Relaxed surfaces of SiGa2Cr9 (P42/mmc)

Miller indices refer to the conventional cell with roughly a = 4.6 Å, c = 13.8 Å. A slab's termination, or an adsorbate's site, needn't be the most stable one. Unless it was free, the lattice is the bulk crystal's, which may come from another functional.

A (001) slab (36 Cr, 8 Ga and 4 Si atoms, net moment 0.9 μB), relaxed in r2SCAN with the first 18 atoms held:
48
Lattice="4.6775 0 0 0.0367 9.3716 0 0 0 28.3403" pbc="T T F"
Cr 4.544 4.633 11.797
Cr 4.562 9.319 11.797
Cr 1.009 2.272 12.954
Cr 3.372 2.279 12.966
Ga 2.187 4.616 12.999
Cr 1.028 6.958 12.954
Cr 3.39 6.964 12.966
Ga 2.205 9.301 12.999
Cr 4.515 4.617 14.167
Cr 4.533 9.303 14.167
Ga 4.505 2.26 15.338
Ga 4.523 6.945 15.338
Cr 2.157 1.069 15.366
Cr 2.169 3.434 15.382
Cr 2.175 5.754 15.366
Cr 2.187 8.12 15.382
Cr 4.499 4.579 16.543
Cr 4.518 9.265 16.543
Cr 4.595 0.018 6.968
Ga 2.15 4.666 8.085
Ga 2.255 9.344 8.136
Cr 1.049 2.295 8.299
Cr 1.069 7.024 8.324
Cr 3.42 2.389 8.412
Cr 3.445 6.993 8.398
Cr 4.485 4.708 9.331
Cr 4.497 0.008 9.416
Cr 2.172 1.148 10.625
Cr 2.197 5.835 10.632
Si 4.522 2.282 10.694
Cr 2.237 3.487 10.662
Si 4.543 6.966 10.691
Cr 2.263 8.17 10.675
Si 2.18 9.294 17.635
Cr 0.954 2.245 17.676
Cr 3.279 2.23 17.698
Si 2.156 4.607 17.663
Cr 1.006 6.92 17.687
Cr 3.327 6.895 17.713
Cr 4.441 4.508 18.939
Cr 4.46 9.199 18.958
Cr 2.097 3.427 19.944
Cr 2.104 8.138 19.894
Cr 2.134 1.081 19.982
Cr 2.122 5.746 20.104
Ga 4.47 2.137 20.23
Ga 4.465 6.963 20.26
Cr 4.424 4.602 21.36

A (001) slab (18 Cr, 4 Ga and 2 Si atoms, net moment 0.6 μB), relaxed in r2SCAN with the first 8 atoms held:
24
Lattice="4.6775 0 0 0.0183 4.6858 0 0 0 27.1674" pbc="T T F"
Cr 4.544 4.633 11.797
Cr 1.009 2.272 12.954
Cr 3.372 2.279 12.966
Ga 2.187 4.616 12.999
Cr 4.515 4.617 14.167
Ga 4.505 2.26 15.338
Cr 2.157 1.069 15.366
Cr 2.169 3.434 15.382
Cr 4.579 0.031 6.958
Ga 2.207 4.675 8.154
Cr 1.031 2.337 8.253
Cr 3.419 2.363 8.411
Cr 4.486 0.019 9.41
Cr 2.178 1.146 10.636
Si 4.533 2.287 10.692
Cr 2.228 3.472 10.655
Cr 4.51 4.585 16.6
Cr 0.96 2.244 17.683
Cr 3.289 2.224 17.715
Si 2.166 4.607 17.655
Cr 4.442 4.502 19.009
Cr 2.099 3.437 19.931
Cr 2.141 1.09 19.979
Ga 4.472 2.172 20.241

A (101) slab (54 Cr, 12 Ga and 6 Si atoms, net moment 2.9 μB), relaxed in r2SCAN with the first 28 atoms held:
72
Lattice="4.6858 0 0 -0.0733 14.8617 0 0 0 27.9237" pbc="T T F"
Ga 2.351 1.416 11.557
Ga -0.007 8.845 11.565
Cr 4.67 2.561 11.933
Cr 2.294 13.64 11.903
Cr 1.174 11.081 12.288
Cr 3.483 11.074 12.305
Cr -0.015 4.723 12.653
Cr 2.365 8.512 12.679
Ga 2.35 5.868 13.031
Ga -0.043 13.304 13.023
Cr 2.321 3.255 13.426
Cr 0.025 6.979 13.408
Cr 1.169 0.686 13.774
Cr 3.534 0.701 13.782
Cr 0.007 9.227 14.15
Cr 2.31 12.886 14.142
Si 0.024 2.883 14.505
Si 2.336 10.318 14.506
Cr 2.373 7.745 14.879
Cr -0.017 11.403 14.863
Cr 1.168 5.079 15.241
Cr 3.534 5.065 15.224
Cr 2.327 2.515 15.585
Cr -0.033 13.654 15.603
Ga 0.011 7.329 15.99
Ga 2.296 14.763 15.982
Cr 2.312 12.125 16.328
Cr 0.003 1.045 16.359
Ga 0.023 10.382 7.043
Cr 1.105 12.542 7.911
Cr 3.458 12.593 7.989
Cr 2.384 10.072 8.092
Cr -0.02 6.137 8.204
Ga 0.099 0.027 8.345
Ga 2.35 7.335 8.298
Cr 2.369 4.721 8.845
Cr 0.052 8.433 8.919
Cr 1.147 2.201 9.327
Cr 3.495 2.158 9.352
Cr 2.375 14.535 9.534
Cr 0.011 10.714 9.694
Si 0.034 4.354 10.079
Si 2.34 11.767 10.122
Cr 2.375 9.185 10.341
Cr 4.615 12.939 10.465
Cr 3.531 6.577 10.697
Cr 1.198 6.626 10.834
Cr 0.038 0.314 11.111
Cr 2.334 4.057 11.104
Cr 1.193 9.567 16.71
Cr 3.499 9.591 16.735
Cr 4.644 3.244 17.053
Cr 2.382 7.044 17.219
Ga 2.336 4.383 17.462
Ga 0.002 11.779 17.504
Cr 2.357 1.708 17.887
Cr 0.039 5.493 18.007
Cr 1.15 14.01 18.2
Cr 3.475 14.064 18.351
Cr 0.062 7.779 18.522
Cr 2.381 11.471 18.753
Si 0.056 1.41 18.943
Si 2.365 8.834 19.034
Cr 2.399 6.128 19.502
Cr 0.017 9.927 19.464
Cr 3.478 3.559 19.631
Cr 1.134 3.574 19.719
Cr 0.018 12.237 20.113
Cr 2.379 1.054 20.161
Ga 2.308 13.333 20.791
Cr -0.06 14.522 20.848
Cr 2.381 10.563 20.945

A (102) slab (54 Cr, 12 Ga and 6 Si atoms, net moment 1.6 μB), relaxed in r2SCAN with the first 26 atoms held:
72
Lattice="4.6858 0 0 -0.0916 16.9643 0 0 0 25.5996" pbc="T T F"
Cr 2.318 11.768 10.706
Si 2.281 14.349 11.017
Cr 2.255 16.923 11.335
Cr 4.634 6.814 11.645
Cr -0.072 15.303 11.644
Cr 1.132 2.625 11.675
Cr 3.497 2.637 11.686
Ga -0.044 11.077 11.67
Cr 2.285 5.195 12.008
Ga 2.313 7.822 12.309
Cr 2.329 10.466 12.659
Cr 0.004 0.32 12.947
Si -0.013 4.555 12.954
Cr -0.011 8.795 12.963
Cr 1.138 13.047 12.951
Cr 3.446 13.036 12.966
Cr 2.257 15.618 13.247
Ga 2.332 1.291 13.602
Cr 2.29 3.918 13.9
Cr 1.132 6.483 14.236
Cr 3.497 6.473 14.217
Ga -0.08 15.002 14.241
Cr 4.652 2.297 14.263
Cr -0.03 10.772 14.265
Cr 2.337 9.151 14.583
Si 2.3 11.732 14.893
Cr 2.338 2.597 7.282
Si 2.166 16.829 7.263
Cr 4.59 0.589 7.703
Cr 1.085 5.215 7.733
Cr 4.612 9.375 7.746
Cr 3.424 5.23 7.821
Ga 0.001 13.786 7.826
Cr 2.311 7.825 7.967
Ga 2.293 10.519 8.176
Cr 2.34 13.219 8.72
Cr -0.008 2.881 8.771
Si -0.009 7.137 9.043
Cr -0.008 11.418 9.021
Cr 1.12 15.634 9.145
Cr 3.423 15.641 9.159
Cr 2.312 1.273 9.32
Ga 2.272 3.875 9.687
Cr 2.293 6.573 9.987
Cr 3.487 9.121 10.233
Ga 0.003 0.651 10.349
Cr 4.584 4.849 10.385
Cr 1.159 9.14 10.394
Cr -0.064 13.38 10.415
Cr 2.278 14.331 15.343
Cr 4.595 4.262 15.522
Cr 4.614 12.708 15.534
Cr 1.08 16.942 15.528
Ga -0.024 8.444 15.577
Cr 3.405 16.937 15.698
Cr 2.312 2.534 15.918
Ga 2.293 5.259 16.222
Cr 1.114 10.486 16.722
Si 0.009 1.959 16.845
Cr 2.362 7.921 16.761
Cr 3.43 10.448 16.791
Cr 4.596 14.673 16.917
Cr 0.022 6.222 17.153
Cr 2.183 12.878 17.25
Ga 2.212 15.575 17.793
Cr 2.315 1.281 17.943
Cr 3.425 3.833 18.056
Cr 1.081 3.856 18.173
Cr 0.148 8.463 18.223
Ga 4.53 12.311 18.159
Cr 4.531 16.713 18.189
Cr 2.42 6.333 18.683
